Relaxed structures from a DFT study of CF2 adsorbed on Ir(211)

They can include metastable forms and reference structures, such as a clean host or a free molecule. Learned potentials proposed many of the starting structures, and made any amorphous part.

A slab (CF2Ir72), relaxed in rev-vdW-DF2 with the first 36 atoms held:
75
Lattice="10.5678 0 0 -2.1136 10.3543 0 0 0 25" pbc="T T F"
Ir 9.511 0.863 6
Ir 7.397 2.589 6
Ir 5.284 4.314 6
Ir 3.17 6.04 6
Ir 1.057 7.766 6
Ir -1.057 9.492 6
Ir 3.523 0 6.788
Ir 1.409 1.726 6.788
Ir -0.705 3.451 6.788
Ir 7.75 5.177 6.788
Ir 5.636 6.903 6.788
Ir 3.523 8.629 6.788
Ir 5.988 0.863 7.575
Ir 3.875 2.589 7.575
Ir 1.761 4.314 7.575
Ir -0.352 6.04 7.575
Ir 8.102 7.766 7.575
Ir 5.988 9.492 7.575
Ir 0 0 8.363
Ir 8.454 1.726 8.363
Ir 6.341 3.451 8.363
Ir 4.227 5.177 8.363
Ir 2.114 6.903 8.363
Ir 0 8.629 8.363
Ir 2.466 0.863 9.151
Ir 0.352 2.589 9.151
Ir 8.806 4.314 9.151
Ir 6.693 6.04 9.151
Ir 4.579 7.766 9.151
Ir 2.466 9.492 9.151
Ir 7.045 0 9.938
Ir 4.932 1.726 9.938
Ir 2.818 3.451 9.938
Ir 0.705 5.177 9.938
Ir -1.409 6.903 9.938
Ir 7.045 8.629 9.938
Ir 9.496 0.843 10.718
Ir 7.382 2.569 10.721
Ir 5.267 4.295 10.718
Ir 3.158 6.021 10.717
Ir 1.042 7.747 10.719
Ir -1.073 9.476 10.717
Ir 1.386 1.702 11.456
Ir 9.846 3.425 11.455
Ir 7.727 5.155 11.455
Ir 5.618 6.876 11.456
Ir 3.502 8.599 11.458
Ir 1.384 10.328 11.458
Ir 5.992 0.867 12.256
Ir 3.876 2.595 12.259
Ir 1.769 4.328 12.257
Ir -0.346 6.048 12.255
Ir 8.114 7.776 12.257
Ir 5.995 9.493 12.259
Ir 4.224 5.175 13.143
Ir 2.115 6.902 13.132
Ir -0.001 8.63 13.132
Ir 8.453 10.351 13.143
Ir 8.455 1.723 13.152
Ir 6.338 3.452 13.152
Ir 2.453 0.852 13.779
Ir 0.34 2.571 13.779
Ir 8.778 4.28 13.762
Ir 6.678 6.025 13.779
Ir 4.571 7.751 13.779
Ir 2.459 9.484 13.776
Ir 4.869 1.655 14.501
Ir 2.752 3.382 14.501
Ir 6.99 8.55 14.501
Ir 4.875 10.279 14.501
Ir 0.624 5.116 14.559
Ir 9.114 6.812 14.559
C -0.07 6.386 16.04
F 0.734 7.373 16.492
F -0.571 5.774 17.144

A slab (CF2Ir72), relaxed in rev-vdW-DF2 with the first 36 atoms held:
75
Lattice="10.5678 0 0 -2.1136 10.3543 0 0 0 25" pbc="T T F"
Ir 9.511 0.863 6
Ir 7.397 2.589 6
Ir 5.284 4.314 6
Ir 3.17 6.04 6
Ir 1.057 7.766 6
Ir -1.057 9.492 6
Ir 3.523 0 6.788
Ir 1.409 1.726 6.788
Ir -0.705 3.451 6.788
Ir 7.75 5.177 6.788
Ir 5.636 6.903 6.788
Ir 3.523 8.629 6.788
Ir 5.988 0.863 7.575
Ir 3.875 2.589 7.575
Ir 1.761 4.314 7.575
Ir -0.352 6.04 7.575
Ir 8.102 7.766 7.575
Ir 5.988 9.492 7.575
Ir 0 0 8.363
Ir 8.454 1.726 8.363
Ir 6.341 3.451 8.363
Ir 4.227 5.177 8.363
Ir 2.114 6.903 8.363
Ir 0 8.629 8.363
Ir 2.466 0.863 9.151
Ir 0.352 2.589 9.151
Ir 8.806 4.314 9.151
Ir 6.693 6.04 9.151
Ir 4.579 7.766 9.151
Ir 2.466 9.492 9.151
Ir 7.045 0 9.938
Ir 4.932 1.726 9.938
Ir 2.818 3.451 9.938
Ir 0.705 5.177 9.938
Ir -1.409 6.903 9.938
Ir 7.045 8.629 9.938
Ir 9.499 0.844 10.716
Ir 7.383 2.57 10.718
Ir 5.268 4.298 10.716
Ir 3.155 6.02 10.718
Ir 1.041 7.747 10.721
Ir -1.073 9.472 10.718
Ir 1.391 1.698 11.456
Ir 9.843 3.422 11.458
Ir 7.725 5.151 11.458
Ir 5.613 6.88 11.456
Ir 3.505 8.602 11.455
Ir 1.386 10.332 11.455
Ir 5.995 0.871 12.255
Ir 3.887 2.599 12.257
Ir 1.768 4.316 12.259
Ir -0.348 6.045 12.256
Ir 8.103 7.772 12.259
Ir 5.996 9.505 12.257
Ir 8.456 1.725 13.132
Ir 6.34 3.453 13.132
Ir 4.226 5.174 13.143
Ir 8.451 10.352 13.143
Ir 2.115 6.901 13.152
Ir -0.002 8.629 13.152
Ir 2.451 0.848 13.779
Ir 0.344 2.574 13.779
Ir 8.8 4.307 13.776
Ir 6.681 6.029 13.779
Ir 4.567 7.748 13.779
Ir 2.438 9.457 13.762
Ir 2.763 3.374 14.501
Ir 0.648 5.102 14.501
Ir 9.097 6.833 14.501
Ir 6.98 8.559 14.501
Ir 4.888 1.635 14.558
Ir 4.851 10.294 14.558
C 6.277 1.217 16.036
F 7.083 2.205 16.483
F 5.781 0.609 17.144

A slab (CF2Ir72), relaxed in rev-vdW-DF2 with the first 36 atoms held:
75
Lattice="10.5678 0 0 -2.1136 10.3543 0 0 0 25" pbc="T T F"
Ir 9.511 0.863 6
Ir 7.397 2.589 6
Ir 5.284 4.314 6
Ir 3.17 6.04 6
Ir 1.057 7.766 6
Ir -1.057 9.492 6
Ir 3.523 0 6.788
Ir 1.409 1.726 6.788
Ir -0.705 3.451 6.788
Ir 7.75 5.177 6.788
Ir 5.636 6.903 6.788
Ir 3.523 8.629 6.788
Ir 5.988 0.863 7.575
Ir 3.875 2.589 7.575
Ir 1.761 4.314 7.575
Ir -0.352 6.04 7.575
Ir 8.102 7.766 7.575
Ir 5.988 9.492 7.575
Ir 0 0 8.363
Ir 8.454 1.726 8.363
Ir 6.341 3.451 8.363
Ir 4.227 5.177 8.363
Ir 2.114 6.903 8.363
Ir 0 8.629 8.363
Ir 2.466 0.863 9.151
Ir 0.352 2.589 9.151
Ir 8.806 4.314 9.151
Ir 6.693 6.04 9.151
Ir 4.579 7.766 9.151
Ir 2.466 9.492 9.151
Ir 7.045 0 9.938
Ir 4.932 1.726 9.938
Ir 2.818 3.451 9.938
Ir 0.705 5.177 9.938
Ir -1.409 6.903 9.938
Ir 7.045 8.629 9.938
Ir 9.493 0.845 10.722
Ir 7.382 2.569 10.716
Ir 5.269 4.296 10.719
Ir 3.155 6.022 10.719
Ir 1.041 7.746 10.716
Ir -1.071 9.47 10.722
Ir 1.386 1.698 11.456
Ir 9.841 3.428 11.454
Ir 7.728 5.155 11.457
Ir 5.617 6.879 11.46
Ir 3.506 8.603 11.457
Ir 1.391 10.328 11.454
Ir 6.007 0.862 12.265
Ir 3.877 2.598 12.254
Ir 1.77 4.319 12.254
Ir -0.357 6.058 12.265
Ir 8.093 7.783 12.269
Ir 6.007 9.485 12.269
Ir 0.001 0.001 13.139
Ir 8.46 1.727 13.145
Ir 6.341 3.451 13.145
Ir 2.113 6.903 13.145
Ir 0 8.635 13.145
Ir 4.228 5.178 13.153
Ir 2.457 0.856 13.775
Ir 0.347 2.579 13.775
Ir 8.795 4.295 13.774
Ir 6.681 6.016 13.777
Ir 4.558 7.749 13.777
Ir 2.449 9.476 13.774
Ir 4.87 1.65 14.495
Ir 2.76 3.38 14.505
Ir 0.643 5.102 14.495
Ir 9.12 6.812 14.501
Ir 4.85 10.297 14.501
Ir 7.002 8.577 14.605
C 7.202 8.816 16.466
F 7.952 9.731 17.06
F 6.625 8.11 17.429

A slab (CF2Ir72), relaxed in rev-vdW-DF2 with the first 36 atoms held:
75
Lattice="10.5678 0 0 -2.1136 10.3543 0 0 0 25" pbc="T T F"
Ir 9.511 0.863 6
Ir 7.397 2.589 6
Ir 5.284 4.314 6
Ir 3.17 6.04 6
Ir 1.057 7.766 6
Ir -1.057 9.492 6
Ir 3.523 0 6.788
Ir 1.409 1.726 6.788
Ir -0.705 3.451 6.788
Ir 7.75 5.177 6.788
Ir 5.636 6.903 6.788
Ir 3.523 8.629 6.788
Ir 5.988 0.863 7.575
Ir 3.875 2.589 7.575
Ir 1.761 4.314 7.575
Ir -0.352 6.04 7.575
Ir 8.102 7.766 7.575
Ir 5.988 9.492 7.575
Ir 0 0 8.363
Ir 8.454 1.726 8.363
Ir 6.341 3.451 8.363
Ir 4.227 5.177 8.363
Ir 2.114 6.903 8.363
Ir 0 8.629 8.363
Ir 2.466 0.863 9.151
Ir 0.352 2.589 9.151
Ir 8.806 4.314 9.151
Ir 6.693 6.04 9.151
Ir 4.579 7.766 9.151
Ir 2.466 9.492 9.151
Ir 7.045 0 9.938
Ir 4.932 1.726 9.938
Ir 2.818 3.451 9.938
Ir 0.705 5.177 9.938
Ir -1.409 6.903 9.938
Ir 7.045 8.629 9.938
Ir 9.495 0.844 10.715
Ir 7.382 2.568 10.725
Ir 5.267 4.295 10.725
Ir 3.155 6.021 10.716
Ir 1.043 7.748 10.719
Ir -1.071 9.474 10.719
Ir 1.392 1.7 11.458
Ir 9.844 3.426 11.453
Ir 7.729 5.152 11.452
Ir 5.615 6.879 11.453
Ir 3.501 8.607 11.458
Ir 1.39 10.331 11.462
Ir 5.98 0.876 12.27
Ir 3.889 2.583 12.27
Ir 1.776 4.314 12.262
Ir -0.35 6.049 12.254
Ir 8.111 7.77 12.254
Ir 5.985 9.506 12.262
Ir 8.455 1.73 13.146
Ir 6.339 3.449 13.141
Ir 4.231 5.179 13.147
Ir 2.113 6.899 13.141
Ir 0.002 8.631 13.148
Ir 8.451 10.353 13.141
Ir 2.443 0.853 13.779
Ir 0.335 2.573 13.775
Ir 8.794 4.306 13.773
Ir 6.687 6.026 13.773
Ir 4.567 7.746 13.775
Ir 2.461 9.468 13.779
Ir 2.732 3.404 14.496
Ir 0.639 5.104 14.495
Ir 9.099 6.829 14.505
Ir 6.986 8.55 14.495
Ir 4.902 10.261 14.496
Ir 4.89 1.675 14.601
C 5.043 1.863 16.467
F 5.932 1.276 17.265
F 4.307 2.641 17.26

A slab (CF2Ir72), relaxed in rev-vdW-DF2 with the first 36 atoms held:
75
Lattice="10.5678 0 0 -2.1136 10.3543 0 0 0 25" pbc="T T F"
Ir 9.511 0.863 6
Ir 7.397 2.589 6
Ir 5.284 4.314 6
Ir 3.17 6.04 6
Ir 1.057 7.766 6
Ir -1.057 9.492 6
Ir 3.523 0 6.788
Ir 1.409 1.726 6.788
Ir -0.705 3.451 6.788
Ir 7.75 5.177 6.788
Ir 5.636 6.903 6.788
Ir 3.523 8.629 6.788
Ir 5.988 0.863 7.575
Ir 3.875 2.589 7.575
Ir 1.761 4.314 7.575
Ir -0.352 6.04 7.575
Ir 8.102 7.766 7.575
Ir 5.988 9.492 7.575
Ir 0 0 8.363
Ir 8.454 1.726 8.363
Ir 6.341 3.451 8.363
Ir 4.227 5.177 8.363
Ir 2.114 6.903 8.363
Ir 0 8.629 8.363
Ir 2.466 0.863 9.151
Ir 0.352 2.589 9.151
Ir 8.806 4.314 9.151
Ir 6.693 6.04 9.151
Ir 4.579 7.766 9.151
Ir 2.466 9.492 9.151
Ir 7.045 0 9.938
Ir 4.932 1.726 9.938
Ir 2.818 3.451 9.938
Ir 0.705 5.177 9.938
Ir -1.409 6.903 9.938
Ir 7.045 8.629 9.938
Ir 9.492 0.844 10.717
Ir 7.383 2.566 10.716
Ir 5.269 4.303 10.71
Ir 3.152 6.021 10.718
Ir 1.042 7.744 10.718
Ir -1.065 9.475 10.71
Ir 1.386 1.7 11.45
Ir 7.73 5.149 11.45
Ir 9.822 3.4 11.476
Ir 5.616 6.885 11.454
Ir 3.499 8.599 11.463
Ir 1.396 10.331 11.454
Ir 3.887 2.599 12.247
Ir 8.11 7.78 12.247
Ir 5.996 0.871 12.255
Ir 1.76 4.32 12.256
Ir -0.346 6.04 12.256
Ir 5.995 9.501 12.255
Ir 0.011 0.007 13.12
Ir 6.346 3.464 13.12
Ir 4.232 5.164 13.136
Ir 2.119 6.909 13.139
Ir -0.013 8.631 13.136
Ir 8.48 1.757 13.389
Ir 2.463 0.846 13.775
Ir 0.386 2.588 13.784
Ir 8.799 4.347 13.784
Ir 6.677 6.034 13.775
Ir 4.566 7.733 13.784
Ir 2.437 9.472 13.784
Ir 4.853 1.66 14.494
Ir 2.776 3.384 14.497
Ir 0.66 5.123 14.507
Ir 9.102 6.848 14.497
Ir 6.997 8.538 14.494
Ir 4.857 10.262 14.51
C 8.145 1.347 15.392
F 9.204 0.946 16.148
F 7.538 2.305 16.147
